Relaxed structures: BeRu on amorphous HfO2

The learned potential PET-MAD made the oxide and the electrode by melting and quenching. DFT then relaxed the atoms toward forces of 0.1 eV/Å.

A periodic stack of oxide and electrode (Be56Hf42O84Ru56), relaxed in r2SCAN:
238
Lattice="10.5 0 0 0 10.5 0 0 0 26.5882" pbc="T T T"
Hf 3.849 6.114 0.13
O 8.736 3.401 0.224
Hf 5.313 0.484 0.429
O 1.085 2.518 0.867
O 6.825 9.567 0.943
Hf 6.828 7.431 1.045
O 0.027 8.074 1.114
O 8.954 1.093 1.502
O 5.447 6.082 1.541
O 3.312 4.663 1.555
O 0.471 5.013 1.574
O 3.037 7.229 1.714
O 1.717 10.229 1.724
Hf 10.212 9.967 1.905
O 4.482 9.838 1.971
O 5.785 1.496 2.195
O 8.445 6.807 2.306
Hf 1.863 3.616 2.41
Hf 10.411 6.628 2.571
Hf 2.897 9.009 2.839
O 6.396 7.996 2.987
Hf 4.135 5.874 3.091
Hf 6.493 10.008 3.094
Hf 8.981 2.288 3.184
O 8.709 9.283 3.178
O 2.764 2.053 3.364
O 10.379 0.645 3.61
O 1.025 8.037 3.578
O 0.279 3.322 3.698
O 5.164 4.148 3.668
Hf 4.745 2.105 3.767
O 2.406 5.042 3.935
O 7.682 1.054 3.962
O 7.935 3.826 4.042
O 4.008 7.621 4.169
Hf 7.978 7.544 4.298
O 9.633 6.043 4.425
O 5.019 0.233 4.512
O 2.218 10.045 4.656
Hf 1.292 1.401 4.909
O 7.106 9.347 5.086
Hf 8.911 10.449 5.223
O 6.483 6.494 5.268
O 9.673 2.127 5.408
Hf 9.557 4.224 5.403
Hf 6.335 4.338 5.378
O 9.529 8.468 5.533
O 5.71 2.427 5.621
Hf 1.05 8.59 5.617
O 2.64 2.637 5.898
Hf 2.43 4.819 5.989
O 4.482 5.151 6.002
O 2.341 7.008 6.001
Hf 4.632 7.288 6.106
O 0.349 0.044 6.306
Hf 5.864 0.403 6.431
O 0.574 4.523 6.62
O 7.976 4.456 6.64
O 7.827 0.634 6.81
O 5.324 8.94 6.994
Be 3.07 2.2 7.338
Be 0.461 0.254 7.852
Ru 2.164 7.563 8.009
Ru 3.895 5.471 8.105
Be 8.28 1.163 8.167
Be 8.007 4.549 8.177
Ru 1.358 3.964 8.538
Ru 10.179 7.374 8.633
Be 5.371 9.037 8.585
Ru 3.004 9.724 8.779
Ru 4.667 1.174 8.942
Be 9.952 2.673 8.929
Be 5.706 6.619 8.938
Be 7.995 6.918 9.145
Ru 1.707 1.551 9.175
Be 3.499 3.291 9.168
Be 5.651 3.263 9.57
Be 0.795 9.492 9.626
Ru 6.969 0.002 9.67
Ru 7.803 2.804 9.724
Ru 9.681 5.016 9.732
Be 8.914 8.946 9.692
Ru 9.652 0.647 9.971
Ru 3.842 7.517 10.039
Be 4.662 5.081 10.108
Ru 6.991 5.244 10.19
Ru 2.394 5.26 10.323
Ru 0.991 7.242 10.544
Ru 6.47 8.013 10.645
Be 4.735 9.776 10.572
Be 3.293 0.995 10.83
Ru 0.614 3.244 11.011
Be 1.122 0.791 11.283
Ru 8.882 7.114 11.31
Ru 2.533 9.294 11.317
Ru 5.832 1.381 11.379
Ru 3.955 3.215 11.398
Be 8.039 1.676 11.548
Ru 8.162 9.862 11.805
Be 6.303 3.638 11.939
Ru 8.733 4.052 11.974
Be 0.182 5.389 12.003
Ru 0.087 9.298 12.009
Ru 5.039 5.853 12.104
Be 2.807 6.799 12.2
Be 4.503 8.201 12.243
Be 2.072 4.423 12.388
Be 7.284 5.833 12.419
Be 6.023 9.675 12.41
Ru 9.914 1.465 12.685
Ru 3.997 0.224 12.931
Be 0.46 7.296 12.87
Ru 2.125 2.257 12.966
Be 1.56 0.008 13.299
Be 8.937 8.278 13.334
Be 7.769 2.605 13.515
Ru 6.683 7.714 13.58
Be 5.553 2.095 13.694
Ru 3.951 4.301 13.772
Ru 0.042 3.63 13.857
Ru 9.23 6.029 13.93
Ru 2.38 8.447 13.865
Ru 7.366 0.307 14.036
Be 4.202 6.859 14.007
Be 9.853 10.166 14.037
Ru 1.704 5.794 14.113
Be 4.931 9.195 14.206
Ru 6.605 4.507 14.263
Be 3.427 1.741 14.681
Be 0.102 8.008 14.853
Ru 0.926 1.258 15.096
Be 9.092 1.566 15.054
Be 3.125 10.186 15.136
Be 8.624 3.851 15.334
Be 8.32 7.839 15.315
Be 6.954 2.262 15.514
Ru 2.168 3.588 15.49
Be 6.633 9.136 15.512
Be 0.004 5.224 15.639
Ru 5.156 0.544 15.837
Ru 4.835 3.134 15.79
Be 8.092 5.774 15.903
Be 1.933 7.191 15.916
Ru 3.878 5.619 15.989
Ru 4.222 8.152 16.01
Be 10.419 3.05 16.101
Ru 9.287 9.939 16.214
Ru 1.413 9.396 16.352
Be 7.268 0.381 16.589
Ru 6.48 7.062 16.822
Ru 2.678 1.28 16.971
Ru 6.76 4.246 16.997
Ru 9.777 7.18 16.954
Ru 8.583 2.243 17.209
Be 7.944 8.612 17.346
Be 0.184 0.814 17.438
Ru 1.538 5.376 17.397
Be 5.699 9.249 17.374
Be 3.597 9.789 17.409
Ru 9.454 4.598 17.565
Be 6.039 2.001 17.761
Ru 3.539 3.807 17.767
Be 5.107 5.653 18.022
Ru 0.993 2.961 18.068
Be 10.478 9.021 18.14
Ru 2.216 7.813 18.156
Be 8.633 0.27 18.291
Be 7.721 6.663 18.687
Ru 4.456 7.819 18.797
Ru 1.698 10.384 18.86
Be 0.355 6.362 18.97
Be 3.11 5.706 19.093
O 5.752 1.89 19.371
O 8.409 0.254 19.827
Hf 4.385 3.263 20.018
O 5.866 9.351 20.112
O 7.672 6.974 20.252
O 0.335 5.808 20.43
Hf 1.26 3.888 20.456
O 3.043 5.052 20.549
Hf 10.247 0.566 20.621
O 4.92 7.042 20.616
Hf 6.574 0.597 20.65
O 2.861 2.449 21.056
O 10.322 2.517 21.056
O 1.679 10.392 21.135
O 5.482 4.435 21.389
Hf 9.258 6.442 21.41
Hf 6.399 8.047 21.549
O 9.956 8.774 21.451
O 7.355 1.968 22.012
O 8.708 4.571 22.008
O 5.029 0.875 22.136
Hf 4.1 5.956 22.078
Hf 1.407 8.551 22.128
Hf 3.086 0.861 22.348
O 7.149 9.858 22.428
O 2.333 6.81 22.481
Hf 6.927 3.824 22.57
O 9.837 0.703 22.702
O 1.06 3.968 22.658
O 8.007 7.426 22.887
O 3.137 9.399 22.949
Hf 9.914 2.802 23.104
O 10.402 6.645 23.098
O 5.102 7.499 23.137
Hf 9.057 9.338 23.378
O 3.509 4.732 23.581
Hf 6.536 0.985 23.839
O 0.626 9.107 23.843
Hf 1.466 5.511 23.927
O 5.545 2.848 23.974
O 2.615 1.637 24.138
O 7.088 5.113 24.108
O 8.072 2.664 24.27
O 9.89 4.492 24.465
Hf 8.805 6.32 24.59
Hf 4.073 8.602 24.634
O 8.127 0.07 24.721
Hf 3.775 3.237 24.94
O 5.213 10.289 24.955
O 0.099 2.128 25.128
O 9.181 8.216 25.14
O 2.653 7.077 25.222
O 2.093 4.294 25.594
O 0.273 6.261 25.689
O 2.485 9.59 25.737
Hf 6.98 3.985 25.77
Hf 0.722 8.298 25.79
Hf 1.76 0.963 26.114
Hf 8.861 1.38 26.075
O 6.692 1.775 26.144
O 5.004 4.442 26.058
O 5.145 7.612 26.116
O 7.727 5.947 26.345
Hf 0.14 4.091 26.35
O 10.434 10.36 26.388
O 3.673 1.703 26.507

A periodic stack of oxide and electrode (Be56Hf42O84Ru56), relaxed in r2SCAN:
238
Lattice="10.5 0 0 0 10.5 0 0 0 26.4016" pbc="T T T"
Hf 2.213 10.412 0.025
O 10.444 2.873 0.072
O 5.927 8.755 0.132
Hf 6.677 0.24 0.526
Hf 4.598 3.138 0.505
O 3.918 1.18 0.716
O 8.851 8.268 0.669
O 6.399 2.17 0.925
O 0.24 5.643 1.01
Hf 1.852 7.121 1.337
O 3.137 8.924 1.277
O 8.47 0.296 1.43
O 1.52 0.909 1.745
Hf 10.104 1.663 1.762
O 3.017 3.499 1.792
O 6.437 6.823 1.806
O 8.688 3.238 1.903
Hf 4.885 8.294 1.98
O 3.691 6.581 2.138
O 5.294 4.128 2.24
O 5.71 10.199 2.158
Hf 3.157 1.589 2.645
O 0.737 8.264 2.583
Hf 9.288 8.991 2.63
Hf 6.872 3.058 2.822
Hf 9.788 4.768 2.788
O 1.512 5.779 3.109
O 9.18 6.763 3.148
O 0.354 3.12 3.228
Hf 3.552 4.919 3.276
O 7.467 8.725 3.389
O 10.021 0.373 3.537
O 5.058 1.637 3.724
O 7.784 4.701 3.695
Hf 7.057 6.616 3.792
O 7.567 1.601 4.039
O 4.962 8.477 4.038
O 2.771 0.216 4.078
Hf 6.31 10.369 4.159
O 2.866 2.869 4.305
O 5.252 5.554 4.409
Hf 0.533 7.035 4.484
O 9.917 8.721 4.668
O 10.249 5.079 4.937
Hf 0.999 10.197 4.998
O 2.005 8.287 5.122
Hf 1.203 3.622 5.282
O 2.79 5.085 5.294
Hf 9.004 1.305 5.462
O 0.571 1.729 5.473
Hf 3.862 1.517 5.625
O 7.809 7.015 5.618
O 7.736 10.124 5.614
Hf 3.825 8.802 5.771
O 5.097 10.415 5.772
O 8.79 3.196 6.245
Hf 4.619 5.113 6.324
O 4.933 3.015 6.436
O 2.576 0.019 6.484
O 4.498 7.136 6.543
O 10.296 7.124 6.497
Hf 8.659 5.305 6.578
Hf 8.742 8.6 6.566
O 10.059 10.232 6.567
O 6.647 5.016 6.881
Be 9.249 2.795 7.656
Be 0.111 6.85 7.939
Be 4.643 2.751 7.972
Ru 9.037 0.451 8.241
Ru 2.809 1.086 8.201
Ru 2.163 3.465 8.273
Be 6.532 5.163 8.395
Ru 4.146 7.212 8.554
Ru 10.392 4.687 8.748
Be 4.163 9.514 8.793
Be 6.535 7.811 8.936
Ru 6.893 10.031 9.007
Be 4.114 4.715 9.057
Ru 2.058 5.891 9.205
Ru 8.443 6.505 9.276
Be 7.419 1.943 9.405
Ru 0.572 10.326 9.352
Ru 5.089 1.018 9.594
Ru 2.113 8.416 9.553
Be 9.107 8.724 9.57
Be 1.452 1.92 9.837
Ru 9.73 2.518 9.8
Be 7.962 4.293 9.892
Be 0.093 7.008 10.014
Be 3.449 2.651 10.174
Ru 5.718 3.404 10.209
Ru 5.763 6.119 10.289
Ru 2.925 0.317 10.599
Be 1.316 3.888 10.653
Ru 8.642 0.267 10.828
Ru 4.769 8.805 10.869
Be 3.719 6.906 11.105
Ru 7.304 8.325 11.113
Be 0.404 0.842 11.224
Be 6.311 0.018 11.335
Ru 3.447 4.656 11.262
Ru 9.823 5.02 11.31
Be 9.123 7.15 11.646
Ru 7.868 2.79 11.662
Be 7.64 5.703 11.714
Ru 1.572 6.634 11.735
Be 2.463 8.752 11.691
Ru 0.013 8.903 11.67
Be 10.327 2.874 12.035
Ru 2.109 2.06 12.37
Be 5.674 7.06 12.445
Ru 5.356 1.896 12.48
Ru 5.806 4.64 12.511
Be 8.514 9.225 12.81
Be 1.38 10.299 12.775
Be 7.462 0.814 12.943
Ru 3.617 10.335 12.947
Ru 1.267 4.536 12.987
Be 3.965 8.118 13.067
Ru 9.777 0.845 13.153
Be 3.744 3.52 13.178
Ru 5.984 9.379 13.4
Ru 3.645 5.942 13.567
Ru 10.226 6.623 13.567
Ru 8.954 4.088 13.679
Ru 7.593 7.196 13.738
Be 6.884 3.104 13.782
Ru 1.82 8.268 13.882
Be 0.293 2.63 14.087
Be 10.316 9.365 14.187
Be 6.262 1.253 14.736
Be 8.52 1.933 14.736
Be 6.517 5.463 14.728
Be 1.768 5.985 14.734
Be 5.238 7.425 14.724
Ru 1.503 0.714 14.806
Ru 3.925 1.467 14.818
Ru 8.032 9.933 14.904
Ru 2.24 3.366 14.98
Ru 5.064 3.682 15.011
Be 3.58 9.369 15.038
Be 0.156 4.827 15.166
Be 9.151 7.941 15.309
Ru 8.666 5.657 15.723
Be 2.974 7.379 15.661
Be 9.899 0.536 15.778
Be 3.655 5.321 15.756
Be 1.018 9.4 16.121
Ru 5.64 9.941 16.106
Ru 7.346 3.491 16.151
Ru 0.544 7.136 16.246
Ru 10.118 2.857 16.264
Ru 7.08 7.705 16.332
Be 5.275 1.632 16.726
Ru 7.681 1.163 16.795
Be 1.605 1.876 16.835
Be 1.426 4.343 16.811
Ru 3.14 0.186 16.983
Ru 5.556 5.356 17.035
Ru 4.757 7.795 17.046
Ru 3.605 3.349 17.184
Ru 9.31 9.335 17.253
Be 8.914 7.082 17.588
Ru 2.656 5.968 17.716
Ru 2.405 8.525 17.73
Be 7.754 5.161 17.793
Be 9.703 1.132 17.998
Ru 10.133 5.176 18.044
Be 7.091 9.621 18.069
Be 8.96 3.165 18.213
Be 5.659 3.114 18.285
Be 0.903 3.236 18.556
Be 0.459 7.238 18.604
Ru 0.569 9.529 18.782
Be 4.192 4.903 18.977
Be 3.883 7.309 19.15
Hf 3.333 1.647 19.272
O 9.246 1.967 19.3
O 6.711 9.91 19.536
O 5.404 2.287 19.645
Be 1.306 5.274 19.576
O 1.479 2.393 19.75
Hf 7.331 1.396 20.027
O 3.775 0.027 20.344
O 4.508 4.795 20.456
Hf 8.624 5.067 20.547
O 4.279 7.672 20.585
O 7.315 3.471 20.726
O 0.476 10.337 20.662
O 7.274 6.497 20.819
Hf 5.301 9.488 20.859
O 1.865 5.202 20.957
Hf 10.49 1.84 21.099
O 10.056 3.885 21.542
Hf 5.372 3.344 21.612
O 9.784 6.615 21.649
O 6.149 0.764 21.697
O 8.62 1.266 21.688
Hf 3.567 6.116 21.734
Hf 0.145 8.608 21.66
O 8.771 8.955 22.005
O 3.617 2.505 22.074
O 1.728 7.305 22.292
Hf 7.757 7.358 22.523
Hf 0.596 5.326 22.587
O 6.041 8.663 22.658
O 0.818 1.666 22.868
O 5.182 5.014 22.904
O 8.124 5.39 23.144
O 2.623 4.988 23.32
Hf 7.399 1.064 23.356
O 6.241 2.725 23.396
O 3.898 7.27 23.544
Hf 2.469 2.821 23.653
O 0.527 9.061 23.669
O 0.595 3.755 24.146
Hf 2.022 7.732 24.347
O 8.956 0.2 24.411
O 8.509 2.678 24.447
Hf 7.206 4.219 24.369
O 0.345 6.339 24.471
Hf 5.223 8.735 24.53
O 8.142 7.948 24.623
Hf 4.224 5.472 24.724
O 6.234 0.124 24.832
Hf 10.377 1.699 24.768
O 3.339 9.35 24.91
O 2.008 1.374 25.03
O 5.855 6.811 24.992
O 3.528 3.543 25.221
Hf 9.742 9.04 25.278
Hf 10.25 4.819 25.725
O 5.731 4.462 25.784
O 8.312 5.265 25.929
O 2.813 6.447 25.871
O 1.102 8.444 26.146
O 0.084 0.242 26.277
Hf 7.359 7.037 26.384

A periodic stack of oxide and electrode (Be56Hf42O84Ru56), relaxed in r2SCAN:
238
Lattice="10.5 0 0 0 10.5 0 0 0 26.0564" pbc="T T T"
Hf 2.649 9.994 0.063
O 0.869 0.507 0.193
O 5.816 0.907 0.389
Hf 0.858 4.505 0.53
Hf 6.078 9.352 0.628
O 9.823 6.363 1.122
O 7.069 7.663 1.109
O 7.256 5.101 1.172
O 7.875 2.168 1.379
O 1.799 6.211 1.363
Hf 9.863 1.105 1.482
O 4.296 6.111 1.547
O 10.044 3.426 1.562
O 3.365 0.512 1.714
O 4.809 2.814 1.698
O 2.328 3.834 1.813
O 2.153 8.85 1.838
Hf 0.482 7.732 2.237
O 9.859 9.546 2.181
O 7.073 10.166 2.317
Hf 8.301 4.022 2.439
O 4.99 8.623 2.373
Hf 6.195 1.453 2.494
O 1.022 1.417 2.618
Hf 5.887 6.754 2.595
Hf 3.03 2.216 2.806
Hf 2.861 5.524 3.144
Hf 3.526 9.585 3.286
O 9.166 1.103 3.582
O 7.114 2.851 3.723
O 6.941 5.311 3.704
Hf 8.392 9.46 3.742
O 4.655 0.862 3.751
O 1.599 6.981 3.791
O 9.451 4.945 3.912
O 9.689 7.715 4.005
O 7.161 7.821 4.028
O 4.158 3.675 4.112
O 4.446 6.413 4.172
Hf 0.582 0.758 4.489
O 1.72 4.378 4.499
O 1.738 9.546 4.458
O 2.329 1.751 4.661
O 7.113 0.18 4.901
Hf 8.265 6.382 4.981
O 4.431 9.153 5.136
Hf 5.948 4.159 5.171
Hf 8.146 1.842 5.42
O 9.797 9.815 5.388
O 10.242 2.286 5.594
Hf 0.029 4.33 5.604
Hf 0.742 8.121 5.558
Hf 3.018 3.229 5.881
Hf 5.325 0.323 6.019
O 6.187 2.329 6.007
O 8.229 4.046 5.979
O 6.431 6.039 6.107
Hf 4.611 7.396 6.12
O 10.135 6.285 6.188
O 2.543 7.369 6.367
O 4.437 4.518 6.553
O 3.728 1.488 6.748
O 1.563 4.046 6.967
Ru 9.272 9.393 7.496
Be 8.31 3.777 7.586
Be 9.658 6.917 7.629
Ru 9.915 1.717 7.723
Be 6.59 5.908 7.689
Be 2.596 7.482 7.928
Ru 6.237 9.447 8.006
Be 7.758 0.751 8.053
Be 4.514 4.631 8.108
Be 7.803 7.759 8.059
Be 3.316 1.474 8.226
Ru 1.583 10.24 8.246
Be 1.87 3.919 8.466
Be 3.908 9.531 8.542
Ru 4.824 7.23 8.823
Be 0.564 8.377 8.809
Be 5.478 0.959 9.04
Ru 6.495 3.212 9.016
Be 10.13 3.88 9.239
Ru 8.221 5.53 9.233
Ru 0.73 6.096 9.248
Be 10.052 10.455 9.297
Be 3.11 5.573 9.583
Ru 1.168 1.938 9.698
Ru 8.669 1.958 9.825
Ru 3.779 3.115 9.826
Be 6.822 7.454 9.909
Ru 9.181 7.869 10.114
Ru 7.873 10.005 10.087
Ru 5.552 5.179 10.162
Ru 2.851 8.167 10.181
Ru 3.339 0.499 10.408
Ru 5.396 9.42 10.406
Be 1.325 9.945 10.419
Be 1.639 4.104 10.485
Ru 6.251 1.548 11.071
Be 1.728 6.093 11.135
Be 10.19 2.951 11.328
Ru 7.628 3.838 11.26
Ru 9.827 5.317 11.257
Be 0.049 0.893 11.485
Ru 0.623 7.982 11.546
Be 7.5 6.179 11.578
Ru 5.29 7.233 11.667
Be 5.043 3.297 11.797
Be 7.347 8.384 11.83
Ru 2.525 2.309 12.047
Ru 3.459 5.008 11.973
Be 9.405 9.464 12.005
Ru 8.435 1.232 12.415
Ru 3.913 9.362 12.442
Be 2.878 7.247 12.454
Be 6.259 10.25 12.517
Be 1.184 4.061 12.566
Be 5.844 5.086 12.796
Be 9.05 7.164 12.794
Ru 1.605 10.168 12.767
Ru 4.439 1.259 13.195
Ru 9.253 3.923 13.301
Ru 0.933 6.12 13.264
Ru 0.396 2.048 13.578
Ru 6.584 2.851 13.599
Be 3.851 3.557 13.737
Be 4.547 6.822 13.722
Be 9.948 0.045 13.806
Ru 6.901 7.031 13.87
Ru 7.93 9.428 13.868
Ru 10.498 8.366 14.135
Be 2.888 5.531 14.329
Be 7.457 4.822 14.479
Ru 5.284 9.157 14.495
Be 2.46 1.94 14.597
Ru 2.561 8.091 14.641
Be 6.53 0.645 14.728
Be 0.956 4.207 14.732
Be 3.322 10.414 14.739
Ru 8.658 1.648 14.989
Ru 9.462 5.924 14.992
Ru 5.14 4.924 15.191
Ru 4.785 2.297 15.503
Be 1.259 6.285 15.504
Ru 1.141 10.291 15.486
Be 9.356 3.72 15.59
Be 8.611 7.852 15.595
Be 4.918 7.228 15.763
Be 9.254 9.799 15.807
Ru 0.659 2.307 16.14
Be 6.955 8.981 16.119
Ru 2.904 3.904 16.163
Ru 7.041 3.42 16.381
Ru 7.067 6.254 16.401
Ru 3.412 9.121 16.747
Ru 5.323 0.223 16.799
Ru 2.94 1.197 16.802
Ru 0.762 8.015 16.829
Ru 0.487 4.766 16.983
Ru 3.126 6.286 16.96
Ru 7.65 0.744 17.138
Be 8.607 4.784 17.216
Be 9.445 6.68 17.268
Be 9.15 2.607 17.351
Ru 10.07 0.369 17.537
Be 5.106 4.396 17.625
Ru 8.379 8.638 17.824
Ru 5.506 8.025 17.866
Be 1.667 9.955 17.937
Be 1.799 2.725 18.183
Be 1.034 6.362 18.404
Be 6.928 2.444 18.468
Be 7.365 6.454 18.475
Be 2.683 7.995 18.454
Be 6.472 9.987 18.765
O 4.872 4.47 19.185
O 0.789 10.217 19.206
Hf 4.317 6.412 19.599
O 1.764 2.648 19.724
O 7.46 6.062 19.94
O 0.757 6.32 19.914
O 6.821 2.744 20.007
O 2.822 8.084 20.041
O 9.095 8.5 20.146
O 9.867 3.75 20.331
Hf 0.527 8.317 20.287
Hf 1.198 4.471 20.436
Hf 7.197 8.057 20.41
O 6.371 10.098 20.369
Hf 4.263 9.502 20.526
Hf 8.079 4.299 20.712
Hf 0.747 1.033 20.804
O 3.065 0.535 20.869
O 9.272 0.957 21.067
Hf 4.777 3.496 21.067
O 3.205 5.008 21.174
O 5.171 7.51 21.199
Hf 7.365 1.238 21.543
O 0.984 9.684 21.708
O 5.273 1.671 21.853
O 5.965 4.717 21.957
O 8.56 5.498 22.313
O 0.474 7.337 22.326
O 7.889 3.028 22.384
O 7.289 8.352 22.446
O 0.926 4.611 22.466
O 1.427 1.771 22.585
O 4.415 9.574 22.607
Hf 3.476 1.047 22.852
O 3.682 3.175 22.927
Hf 5.358 7.825 23.281
Hf 2.735 4.874 23.419
Hf 10.152 5.874 23.449
O 7.415 0.641 23.49
Hf 7.176 4.57 23.622
Hf 0.843 8.832 23.626
O 3.668 6.722 23.755
O 9.982 10.219 23.855
Hf 8.174 9.282 24.027
O 2.146 10.325 24.043
O 6.555 6.301 24.414
Hf 0.632 1.48 24.473
O 9.351 7.604 24.508
O 6.293 8.907 24.705
O 8.899 4.879 24.832
O 1.307 5.75 24.8
O 6.294 3.166 24.876
O 3.629 1.369 25.025
O 1.349 3.21 25.148
O 3.661 4.696 25.332
Hf 7.502 1.518 25.376
O 9.422 1.945 25.4
O 1.681 8.243 25.421
Hf 4.513 2.94 25.798
Hf 3.149 6.784 25.906
O 4.187 8.586 25.935
O 8.07 10.13 25.929
Hf 8.179 6.426 26.023

A periodic stack of oxide and electrode (Be56Hf42O84Ru56), relaxed in r2SCAN:
238
Lattice="10.5 0 0 0 10.5 0 0 0 26.2596" pbc="T T T"
Hf 5.54 4.529 0.084
Hf 3.228 7.162 0.174
O 4.886 0.503 0.311
O 1.391 1.685 0.413
Hf 3.378 1.944 0.613
Hf 7.487 7.272 0.656
O 8.867 2.964 0.983
O 7.379 10.345 1.028
O 9.161 6.135 1.087
O 1.501 6.524 1.262
O 3.393 8.778 1.426
O 4.107 5.772 1.512
O 0.884 9.768 1.548
Hf 7.15 1.903 1.612
O 5.245 2.937 1.585
O 6.763 5.331 1.584
O 5.915 7.822 1.842
Hf 5.111 9.719 1.896
Hf 9.362 9.793 1.877
O 2.84 3.461 2.124
Hf 8.841 4.571 2.261
O 3.364 0.902 2.499
O 8.41 8.158 2.542
O 0.297 4.209 2.683
Hf 2.217 5.337 2.704
O 8.826 0.949 2.795
O 5.95 1.001 3.072
O 7.565 3.196 3.107
Hf 5.566 6 3.121
Hf 1.825 10.267 3.26
Hf 4.261 2.695 3.477
O 7.938 5.67 3.843
O 4.761 9.463 3.846
O 10.357 9.61 3.943
O 3.612 6.409 4.012
O 1.033 1.421 4.055
O 5.508 4.247 4.202
Hf 7.991 7.738 4.396
Hf 0.811 3.364 4.477
O 1.169 5.631 4.484
O 2.892 3.805 4.624
O 6.028 7.292 4.636
Hf 9.203 0.858 4.788
O 9.416 2.947 4.937
O 2.284 9.063 4.884
O 7.737 9.731 4.862
Hf 5.955 0.258 5.036
Hf 7.391 3.764 5.097
O 4.347 1.57 5.19
Hf 4.14 8.095 5.197
O 7.32 1.736 5.52
O 9.553 7.516 5.583
Hf 2.652 5.417 6.032
Hf 0.539 8.839 5.99
O 10.279 0.176 6.328
O 0.921 4.175 6.407
O 8.263 5.031 6.35
O 5.059 9.451 6.361
Hf 10.097 5.746 6.568
Be 4.367 1.921 6.657
O 1.38 7.023 6.666
O 4.08 6.786 6.757
Ru 6.568 2.081 7.609
Be 5.502 9.864 7.746
Be 5.556 4.367 8.144
Be 4.579 7.037 8.249
Ru 1.748 4.146 8.331
Ru 7.888 4.333 8.35
Ru 10.393 0.065 8.417
Be 1.538 1.839 8.519
Ru 3.802 2.862 8.49
Be 6.945 8.194 8.501
Be 9.258 8.632 8.645
Ru 3.144 0.033 8.738
Be 8.59 6.583 8.742
Ru 0.467 6.983 8.738
Ru 7.649 10.439 8.691
Be 10.06 4.914 9.048
Be 5.279 1.035 9.121
Be 1.391 9.18 9.256
Be 7.912 2.359 9.628
Ru 3.795 5.239 9.627
Ru 6.444 6.203 9.561
Ru 5.37 9.06 9.832
Ru 2.961 7.714 10.026
Ru 10.166 2.877 10.067
Ru 5.857 3.299 10.103
Be 2.205 3.045 10.28
Be 9.221 0.766 10.422
Ru 1.226 0.795 10.614
Ru 1.312 5.134 10.619
Be 7.732 8.361 10.56
Ru 3.866 1.602 10.81
Be 7.803 4.357 10.766
Ru 9.252 6.148 10.836
Ru 10.061 9.038 10.759
Be 3.366 9.893 10.838
Ru 6.725 0.433 10.936
Be 0.801 7.216 11.15
Be 4.916 7.323 11.274
Be 5.27 5.178 11.359
Be 1.691 9.085 11.603
Be 9.664 4.119 11.899
Be 5.802 2.266 11.988
Ru 3.434 4.127 12.023
Be 2.774 6.548 12.032
Be 1.157 3.175 12.062
Ru 7.01 6.366 12.112
Ru 8.12 2.422 12.159
Be 4.757 0.072 12.293
Be 10.237 1.616 12.272
Ru 8.555 10.277 12.437
Ru 6.346 8.786 12.549
Ru 2.347 0.756 12.903
Ru 8.983 7.829 12.867
Ru 3.582 8.626 12.888
Be 0.292 10.128 12.911
Ru 0.663 5.473 13.028
Ru 6.333 4.216 13.152
Ru 0.975 7.958 13.404
Be 4.954 6.805 13.539
Ru 4.295 2.208 13.59
Ru 6.419 0.824 13.741
Ru 8.644 5.293 13.946
Be 9.066 1.155 14.118
Ru 10.189 3.208 14.05
Ru 2.23 3.573 14.203
Be 4.369 4.561 14.23
Be 4.011 10.412 14.326
Ru 2.707 6.141 14.384
Be 7.057 7.074 14.397
Be 7.764 9.199 14.374
Be 0.722 1.16 14.635
Be 1.938 9.811 14.649
Ru 7.725 2.836 14.85
Be 9.613 7.321 14.928
Ru 5.611 8.986 15.035
Ru 9.852 9.665 15.006
Be 3.539 8.174 15.229
Be 0.675 5.19 15.509
Ru 2.88 1.465 15.636
Be 5.106 3.046 15.648
Be 7.405 0.516 15.734
Ru 5.225 6.083 15.743
Be 5.204 0.826 15.805
Ru 1.329 8.004 15.914
Be 1.011 2.925 16.031
Ru 7.168 4.871 16.167
Be 9.334 3.757 16.309
Ru 9.669 1.522 16.492
Ru 3.149 4.235 16.483
Ru 7.625 8.101 16.454
Be 1.048 10.439 16.587
Ru 9.277 6.013 16.676
Be 5.175 7.989 17.04
Be 9.904 8.289 17.046
Ru 3.416 9.786 17.052
Ru 6.935 2.42 17.159
Ru 3.208 6.806 17.195
Be 0.841 6.455 17.387
Be 5.258 4.191 17.456
Ru 6.067 10.157 17.544
Ru 8.51 10.2 17.465
Ru 4.462 1.894 17.7
Ru 1.689 1.785 17.927
Ru 0.566 4.229 17.876
Be 1.731 8.577 18.097
Be 8.18 4.315 18.226
Be 9.829 2.579 18.721
Be 2.14 5.639 18.726
Be 3.051 3.482 18.787
Be 3.885 8.28 18.763
Be 3.17 0.58 19.142
O 0.759 8.711 19.296
Hf 0.13 0.134 19.428
O 8.021 4.293 19.68
O 5.789 2.12 19.936
Hf 7.465 1.045 19.972
O 9.39 1.817 19.973
O 1.915 5.965 20.244
O 3.448 3.962 20.316
Hf 0.057 7.052 20.301
O 4.146 8.054 20.257
O 8.549 7.334 20.592
O 3.503 0.644 20.665
O 5.842 5.507 20.726
Hf 4.037 6.071 20.695
O 6.411 9.845 20.657
Hf 1.254 3.975 20.884
O 8.983 10.106 20.852
Hf 7.8 5.449 21.218
O 0.877 0.532 21.338
O 10.051 5.28 21.264
Hf 4.537 2.505 21.415
Hf 4.536 9.587 21.466
Hf 7.72 8.775 21.84
O 0.712 7.922 21.865
O 7.636 1.649 22.031
O 0.035 2.945 22.134
Hf 9.632 1.082 22.353
O 2.684 2.75 22.399
O 1.657 5.172 22.651
O 3.843 6.582 22.655
O 7.128 6.962 22.675
Hf 2.267 0.727 22.783
O 2.893 9.246 22.759
O 4.495 0.83 22.858
O 5.351 3.481 22.946
O 8.137 4.38 22.967
O 5.735 9.01 23.009
Hf 1.856 7.368 23.32
O 8.699 9.737 23.338
Hf 10.176 4.591 23.43
Hf 7.097 2.731 23.728
O 0.585 0.479 23.912
O 10.352 6.623 23.912
Hf 2.935 4.324 24.066
Hf 5.679 7.098 24.073
O 9.099 2.191 24.219
O 6.656 0.764 24.544
O 1.248 3.375 24.553
Hf 4.878 10.234 24.608
O 2.946 0.5 24.99
O 4.445 5.677 25.024
O 4.199 8.29 25.041
O 2.055 5.963 25.071
Hf 8.098 10.026 25.209
O 1.468 8.309 25.296
O 6.81 6.052 25.446
O 6.684 8.587 25.374
O 9.935 4.66 25.488
O 3.895 3.313 25.571
O 6.759 3.13 25.706
Hf 1.161 10.266 25.749
Hf 10.257 2.618 25.819
Hf 0.066 6.599 25.915
O 9.699 0.433 26.201
O 9.201 8.381 26.228
